Relaxed structures: F-43m BP(110) on P42/nmc HfO2(100)

4 cells of BP(110) on 3 of HfO2(100), with [1-10] along [011]; the film is strained by −1.4% and −3.6% in the plane and +1.0% along its normal. The learned potential PET-MAD placed the film on the substrate, for up to three pairs of terminations. DFT then relaxed up to 6 Å on each side of the interface, with the rest of the substrate held and the rest of the film rigid, and the same atoms of each slab alone.

The strained slab of F-43m BP(110) alone (56 B and 56 P atoms), relaxed in r2SCAN+rVV10:
112
Lattice="3.5642 5.1523 0 -7.1284 5.1523 0 0 0 34.56" pbc="T T F"
P 0.612 1.431 6.572
P -2.952 4.007 6.573
P 2.394 4.007 6.572
P -1.17 6.583 6.573
B -1.287 4.749 7.082
B -4.852 7.326 7.082
B 0.495 7.325 7.083
B -3.07 9.902 7.083
B -0.158 2.036 8.367
P -0.17 3.959 8.388
B -3.722 4.613 8.368
B 1.624 4.613 8.368
P -3.735 6.536 8.388
P 1.612 6.535 8.388
B -1.941 7.189 8.368
P -1.952 9.112 8.388
P 0.715 1.391 9.994
P -2.849 3.966 9.994
P 2.497 3.967 9.994
B -1.049 4.61 10.022
P -1.067 6.543 9.994
B -4.613 7.187 10.022
B 0.733 7.186 10.022
B -2.831 9.763 10.022
B -0.154 2.032 11.62
P -0.17 3.964 11.626
B -3.718 4.608 11.62
B 1.628 4.608 11.62
P -3.735 6.54 11.626
P 1.612 6.54 11.626
B -1.936 7.184 11.62
P -1.952 9.116 11.626
P 0.719 1.388 13.237
P -2.846 3.964 13.237
P 2.501 3.964 13.237
B -1.046 4.608 13.238
P -1.064 6.54 13.237
B -4.61 7.184 13.238
B 0.736 7.184 13.238
B -2.828 9.76 13.238
B -0.155 2.032 14.854
P -0.173 3.964 14.854
B -3.719 4.608 14.854
B 1.627 4.608 14.854
P -3.737 6.54 14.854
P 1.61 6.54 14.854
B -1.937 7.184 14.854
P -1.955 9.116 14.854
P 0.719 1.388 16.47
P -2.846 3.964 16.47
P 2.501 3.964 16.47
B -1.046 4.608 16.47
P -1.064 6.54 16.47
B -4.61 7.184 16.47
B 0.736 7.184 16.47
B -2.828 9.76 16.47
B -0.155 2.032 18.087
P -0.173 3.964 18.086
B -3.719 4.608 18.087
B 1.627 4.608 18.087
P -3.737 6.54 18.086
P 1.61 6.54 18.086
B -1.937 7.184 18.087
P -1.955 9.116 18.086
P 0.719 1.388 19.702
P -2.846 3.964 19.702
P 2.501 3.964 19.702
B -1.046 4.608 19.703
P -1.064 6.54 19.702
B -4.61 7.184 19.703
B 0.736 7.184 19.703
B -2.828 9.76 19.703
B -0.155 2.032 21.319
P -0.173 3.964 21.319
B -3.719 4.608 21.319
B 1.627 4.608 21.319
P -3.737 6.54 21.319
P 1.61 6.54 21.319
B -1.937 7.184 21.319
P -1.955 9.116 21.319
P 0.719 1.388 22.935
P -2.846 3.964 22.935
P 2.501 3.964 22.935
B -1.046 4.608 22.936
P -1.064 6.54 22.935
B -4.61 7.184 22.936
B 0.736 7.184 22.936
B -2.828 9.76 22.936
B -0.155 2.033 24.537
B -3.72 4.609 24.537
B 1.627 4.609 24.537
B -1.938 7.185 24.537
P -0.176 3.966 24.558
P -3.74 6.543 24.558
P 1.606 6.543 24.558
P -1.958 9.119 24.558
P 0.726 1.381 26.164
P -2.839 3.957 26.164
P 2.508 3.957 26.164
B -1.045 4.61 26.197
P -1.057 6.533 26.164
B -4.61 7.186 26.197
B 0.737 7.186 26.197
B -2.827 9.763 26.197
B -0.382 2.167 27.471
B -3.947 4.743 27.471
B 1.4 4.743 27.471
B -2.165 7.319 27.471
P -0.257 3.996 27.971
P -3.821 6.572 27.971
P 1.525 6.572 27.971
P -2.039 9.148 27.971
